Relaxed structures: Fm-3m SrSe(100) on Fm-3m PbTe(100)

1 cell of SrSe(100) on 1 of PbTe(100), with [01-1] along [011]; the film is strained by +4.1% and +4.1% in the plane and −1.2% along its normal. The learned potential PET-MAD placed the film on the substrate, for up to three pairs of terminations. DFT then relaxed up to 6 Å on each side of the interface, with the rest of the substrate held and the rest of the film rigid, and the same atoms of each slab alone.

The interface (7 Pb, 6 Se, 6 Sr and 7 Te atoms), relaxed in r2SCAN+rVV10:
26
Lattice="4.6017 0 0 0 4.6017 0 0 0 51.2" pbc="T T F"
Te 2.296 2.303 6.521
Pb 4.596 0.011 6.671
Pb 2.304 2.302 9.643
Te 0 4.597 9.743
Pb 0 0 13.036
Te 2.301 2.301 13.036
Te 0 0 16.29
Pb 2.301 2.301 16.29
Pb 0 0 19.544
Te 2.301 2.301 19.544
Pb 2.305 2.293 22.755
Te 0.003 4.592 22.811
Te 2.301 2.28 25.997
Pb 0.002 4.578 26.08
Se 0.002 4.572 29.238
Sr 2.304 2.271 29.264
Se 2.303 2.268 32.344
Sr 0.002 4.568 32.327
Sr 2.303 2.266 35.422
Se 0.002 4.567 35.422
Se 2.303 2.266 38.509
Sr 0.002 4.567 38.509
Sr 2.311 2.272 41.613
Se 4.601 4.568 41.587
Sr 0.003 4.568 44.607
Se 2.301 2.267 44.691

The strained slab of Fm-3m SrSe(100) alone (6 Se and 6 Sr atoms), relaxed in r2SCAN+rVV10:
12
Lattice="4.6017 0 0 0 4.6017 0 0 0 28.8" pbc="T T F"
Se 0.001 4.564 6.675
Sr 2.307 2.261 6.757
Sr 0.004 4.562 9.749
Se 2.301 2.263 9.777
Sr 2.303 2.26 12.856
Se 0.002 4.561 12.856
Se 2.303 2.26 15.944
Sr 0.002 4.561 15.944
Sr 2.311 2.266 19.048
Se 4.601 4.562 19.022
Sr 0.003 4.562 22.042
Se 2.301 2.261 22.125
